Relaxed structures: Fm-3m TaN(100) on R-3m RbDyS2(10-14)

12 cells of TaN(100) on 3 of RbDyS2(10-14), with [011] along [20-2-1]; the film is strained by −2.3% and −4.1% in the plane and +1.8% along its normal. The learned potential PET-MAD placed the film on the substrate, for up to three pairs of terminations. DFT then relaxed up to 6 Å on each side of the interface, with the rest of the substrate held and the rest of the film rigid, and the same atoms of each slab alone.

The interface (21 Dy, 72 N, 21 Rb, 42 S and 72 Ta atoms), relaxed in r2SCAN+rVV10:
228
Lattice="0 8.926 0 -12.1239 0 0 0 0 46.08" pbc="T T F"
Rb -12.118 6.785 6.642
Rb -8.077 6.785 6.642
Rb -4.036 6.785 6.642
S -10.101 0.534 6.685
S -6.06 0.534 6.685
S -2.019 0.534 6.685
Dy -8.083 2.259 7.121
Dy -4.042 2.259 7.121
Dy 0 2.259 7.121
S -10.102 4.17 7.111
S -6.061 4.17 7.111
S -2.019 4.17 7.111
S -8.082 2.357 9.761
S -4.041 2.357 9.761
S 0 2.357 9.761
Dy -10.104 4.267 9.87
Dy -6.063 4.267 9.87
Dy -2.021 4.267 9.87
Rb -10.101 8.653 9.863
Rb -6.06 8.653 9.863
Rb -2.019 8.653 9.863
S -8.083 6.104 10.083
S -4.042 6.104 10.083
S 0 6.104 10.083
S -10.103 4.206 12.652
S -6.062 4.206 12.652
S -2.021 4.206 12.652
Rb -8.083 1.607 12.877
Rb -4.041 1.607 12.877
Rb 0 1.607 12.877
Dy -8.083 6.07 12.877
Dy -4.041 6.07 12.877
Dy 0 6.07 12.877
S -10.103 7.934 13.102
S -6.062 7.934 13.102
S -2.021 7.934 13.102
S -8.083 6.036 15.635
S -4.041 6.036 15.635
S 0 6.036 15.635
Rb -10.103 3.437 15.86
Rb -6.062 3.437 15.86
Rb -2.021 3.437 15.86
Dy -10.103 7.9 15.86
Dy -6.062 7.9 15.86
Dy -2.021 7.9 15.86
S -8.083 0.838 16.086
S -4.041 0.838 16.086
S 0 0.838 16.086
S -10.103 7.865 18.619
S -6.062 7.865 18.619
S -2.021 7.865 18.619
Dy -8.083 0.804 18.844
Dy -4.041 0.804 18.844
Dy 0 0.804 18.844
Rb -8.083 5.267 18.844
Rb -4.041 5.267 18.844
Rb 0 5.267 18.844
S -10.103 2.668 19.069
S -6.062 2.668 19.069
S -2.021 2.668 19.069
S -12.12 0.772 21.591
S -8.079 0.781 21.62
S -4.048 0.777 21.62
Dy -10.107 2.642 21.812
Dy -2.019 2.631 21.807
Rb -10.115 7.111 21.806
Rb -2.016 7.111 21.805
Dy -6.062 2.659 21.862
S -0.006 4.491 21.913
Rb -6.047 7.106 21.923
S -4.02 4.503 22.028
S -8.098 4.522 22.063
S -10.17 2.621 24.6
S -1.954 2.589 24.604
S -6.068 2.662 24.638
Dy -0.009 4.516 24.649
Rb -8.095 0.064 24.817
Rb -4.022 0.08 24.842
Rb -0.012 0.063 24.767
Dy -8.154 4.488 24.838
Dy -3.953 4.461 24.801
S -10.219 6.38 24.983
S -1.94 6.367 24.969
S -5.96 6.216 25.348
N -0.068 4.421 26.958
N -8.94 4.434 27.056
N -3.283 4.39 27.057
N -9.153 1.458 27.51
N -0.089 1.441 27.595
N -3.136 1.458 27.62
Ta -10.665 3.033 27.648
Ta -10.648 5.921 27.602
Ta -1.64 5.927 27.586
N -3.185 7.508 27.575
N -0.061 7.499 27.598
Ta -1.59 3.026 27.657
N -9.126 7.506 27.665
Ta -4.636 5.955 27.858
Ta -10.636 0.029 28.025
N -6.135 1.559 27.991
N -6.175 4.422 28.017
N -6.216 7.467 28.048
Ta -1.677 8.878 28.038
Ta -7.779 3.027 28.145
Ta -4.496 3.057 28.137
Ta -7.769 5.894 28.136
Ta -7.719 0.085 28.216
Ta -4.644 0.018 28.271
Ta -0.011 1.669 29.887
Ta -0.033 7.253 29.872
Ta -2.943 1.575 30.028
Ta -0.014 4.46 30.035
Ta -9.213 7.335 30.025
Ta -9.201 1.537 30.062
Ta -2.967 4.49 30.117
Ta -3.021 7.323 30.084
Ta -6.047 1.389 30.214
Ta -9.222 4.439 30.166
Ta -5.959 4.568 30.171
Ta -5.929 7.342 30.181
N -10.754 8.912 30.185
N -1.456 8.908 30.196
N -7.536 2.997 30.38
N -4.541 2.977 30.431
N -7.594 5.931 30.402
N -7.603 8.863 30.381
N -4.425 8.92 30.486
N -10.69 2.991 30.683
N -1.478 3.017 30.681
N -10.697 5.921 30.676
N -1.466 5.926 30.693
N -4.447 5.903 30.788
N -9.103 1.483 32.185
N -2.991 1.487 32.185
N -9.121 7.441 32.17
N -9.087 4.456 32.442
N -2.99 7.44 32.374
N -12.106 1.451 32.508
N -6.076 1.475 32.481
N -6.075 4.448 32.547
N -3.01 4.455 32.496
N -6.052 7.451 32.522
N -0.009 7.476 32.542
N -12.106 4.452 32.578
Ta -7.654 8.909 32.749
Ta -4.464 0.035 32.766
Ta -1.561 0.043 32.809
Ta -10.585 2.929 32.821
Ta -7.623 2.928 32.828
Ta -4.483 2.922 32.804
Ta -1.529 2.943 32.82
Ta -10.585 5.987 32.819
Ta -7.643 6.005 32.811
Ta -1.498 5.96 32.837
Ta -10.538 8.914 32.79
Ta -4.508 5.955 32.868
Ta -12.105 1.478 34.828
Ta -9.074 1.478 34.828
Ta -6.043 1.478 34.828
Ta -3.012 1.478 34.828
Ta -12.105 4.454 34.828
Ta -9.074 4.454 34.828
Ta -6.043 4.454 34.828
Ta -3.012 4.454 34.828
Ta -12.105 7.429 34.828
Ta -9.074 7.429 34.828
Ta -6.043 7.429 34.828
Ta -3.012 7.429 34.828
N -10.589 2.967 35.157
N -7.558 2.967 35.157
N -4.527 2.967 35.157
N -1.496 2.967 35.157
N -10.589 5.943 35.157
N -7.558 5.943 35.157
N -4.527 5.943 35.157
N -1.496 5.943 35.157
N -10.589 8.918 35.157
N -7.558 8.918 35.157
N -4.527 8.918 35.157
N -1.496 8.918 35.157
N -12.095 1.48 37.124
N -9.064 1.48 37.124
N -6.033 1.48 37.124
N -3.002 1.48 37.124
N -12.095 4.455 37.124
N -9.064 4.455 37.124
N -6.033 4.455 37.124
N -3.002 4.455 37.124
N -12.095 7.431 37.124
N -9.064 7.431 37.124
N -6.033 7.431 37.124
N -3.002 7.431 37.124
Ta -10.581 2.966 37.401
Ta -7.55 2.966 37.401
Ta -4.519 2.966 37.401
Ta -1.488 2.966 37.401
Ta -10.581 5.941 37.401
Ta -7.55 5.941 37.401
Ta -4.519 5.941 37.401
Ta -1.488 5.941 37.401
Ta -10.581 8.917 37.401
Ta -7.55 8.917 37.401
Ta -4.519 8.917 37.401
Ta -1.488 8.917 37.401
Ta -12.104 1.471 39.349
Ta -9.073 1.471 39.349
Ta -6.042 1.471 39.349
Ta -3.011 1.471 39.349
Ta -12.104 4.446 39.349
Ta -9.073 4.446 39.349
Ta -6.042 4.446 39.349
Ta -3.011 4.446 39.349
Ta -12.104 7.421 39.349
Ta -9.073 7.421 39.349
Ta -6.042 7.421 39.349
Ta -3.011 7.421 39.349
N -10.588 2.961 39.734
N -7.557 2.961 39.734
N -4.526 2.961 39.734
N -1.495 2.961 39.734
N -10.588 5.936 39.734
N -7.557 5.936 39.734
N -4.526 5.936 39.734
N -1.495 5.936 39.734
N -10.588 8.911 39.734
N -7.557 8.911 39.734
N -4.526 8.911 39.734
N -1.495 8.911 39.734

The strained slab of Fm-3m TaN(100) alone (72 N and 72 Ta atoms), relaxed in r2SCAN+rVV10:
144
Lattice="0 8.926 0 -12.1239 0 0 0 0 25.6" pbc="T T F"
N -9.374 1.496 6.362
N -6.342 1.496 6.36
N -3.312 1.496 6.361
N -0.281 1.496 6.363
N -9.373 4.471 6.361
N -6.343 4.471 6.36
N -3.312 4.471 6.36
N -0.281 4.471 6.362
N -9.373 7.447 6.361
N -6.343 7.447 6.36
N -3.312 7.447 6.36
N -0.281 7.447 6.361
Ta -10.889 0.008 6.811
Ta -7.858 0.008 6.811
Ta -4.827 0.008 6.81
Ta -1.797 0.008 6.811
Ta -10.889 2.984 6.811
Ta -7.857 2.984 6.811
Ta -4.827 2.984 6.809
Ta -1.797 2.984 6.811
Ta -10.889 5.959 6.811
Ta -7.858 5.959 6.809
Ta -4.827 5.959 6.81
Ta -1.796 5.959 6.809
Ta -9.374 1.496 8.787
Ta -6.343 1.496 8.787
Ta -3.312 1.496 8.787
Ta -0.281 1.496 8.787
Ta -9.374 4.471 8.786
Ta -6.343 4.471 8.786
Ta -3.312 4.471 8.786
Ta -0.281 4.471 8.787
Ta -9.374 7.446 8.787
Ta -6.343 7.447 8.786
Ta -3.312 7.446 8.786
Ta -0.281 7.447 8.787
N -4.828 2.984 9.05
N -7.858 5.959 9.047
N -1.796 5.959 9.047
N -10.889 0.008 9.052
N -7.859 0.008 9.052
N -4.827 0.008 9.05
N -1.797 0.008 9.053
N -10.89 2.984 9.051
N -7.859 2.983 9.053
N -1.796 2.983 9.053
N -10.89 5.959 9.053
N -4.828 5.959 9.051
N -9.374 1.496 10.936
N -6.343 1.496 10.934
N -3.313 1.496 10.935
N -0.281 1.496 10.935
N -9.374 4.472 10.934
N -6.343 4.471 10.934
N -3.312 4.472 10.934
N -0.282 4.471 10.935
N -9.373 7.446 10.935
N -6.343 7.446 10.934
N -3.312 7.446 10.934
N -0.282 7.446 10.935
Ta -10.889 0.008 11.571
Ta -7.858 0.007 11.569
Ta -4.827 0.008 11.571
Ta -1.796 0.007 11.569
Ta -10.889 2.983 11.572
Ta -7.858 2.983 11.569
Ta -4.827 2.983 11.572
Ta -1.796 2.983 11.569
Ta -10.889 5.958 11.569
Ta -7.858 5.958 11.574
Ta -4.827 5.958 11.568
Ta -1.796 5.958 11.574
Ta -9.381 1.497 13.782
Ta -6.35 1.497 13.782
Ta -3.32 1.497 13.782
Ta -0.288 1.497 13.782
Ta -9.381 4.472 13.782
Ta -6.35 4.472 13.782
Ta -3.32 4.472 13.782
Ta -0.288 4.472 13.782
Ta -9.381 7.447 13.782
Ta -6.35 7.447 13.782
Ta -3.32 7.447 13.782
Ta -0.288 7.447 13.782
N -10.896 0.011 14.111
N -7.865 0.011 14.111
N -4.835 0.011 14.111
N -1.804 0.011 14.111
N -10.896 2.986 14.111
N -7.865 2.986 14.111
N -4.835 2.986 14.111
N -1.804 2.986 14.111
N -10.896 5.961 14.111
N -7.865 5.961 14.111
N -4.835 5.961 14.111
N -1.804 5.961 14.111
N -9.372 1.498 16.078
N -6.341 1.498 16.078
N -3.31 1.498 16.078
N -0.279 1.498 16.078
N -9.372 4.474 16.078
N -6.341 4.474 16.078
N -3.31 4.474 16.078
N -0.279 4.474 16.078
N -9.372 7.449 16.078
N -6.341 7.449 16.078
N -3.31 7.449 16.078
N -0.279 7.449 16.078
Ta -10.888 0.009 16.355
Ta -7.857 0.009 16.355
Ta -4.826 0.009 16.355
Ta -1.795 0.009 16.355
Ta -10.888 2.984 16.355
Ta -7.857 2.984 16.355
Ta -4.826 2.984 16.355
Ta -1.795 2.984 16.355
Ta -10.888 5.96 16.355
Ta -7.857 5.96 16.355
Ta -4.826 5.96 16.355
Ta -1.795 5.96 16.355
Ta -9.38 1.489 18.303
Ta -6.35 1.489 18.303
Ta -3.319 1.489 18.303
Ta -0.288 1.489 18.303
Ta -9.38 4.465 18.303
Ta -6.35 4.465 18.303
Ta -3.319 4.465 18.303
Ta -0.288 4.465 18.303
Ta -9.38 7.44 18.303
Ta -6.35 7.44 18.303
Ta -3.319 7.44 18.303
Ta -0.288 7.44 18.303
N -10.896 0.004 18.688
N -7.865 0.004 18.688
N -4.834 0.004 18.688
N -1.803 0.004 18.688
N -10.896 2.979 18.688
N -7.865 2.979 18.688
N -4.834 2.979 18.688
N -1.803 2.979 18.688
N -10.896 5.955 18.688
N -7.865 5.955 18.688
N -4.834 5.955 18.688
N -1.803 5.955 18.688
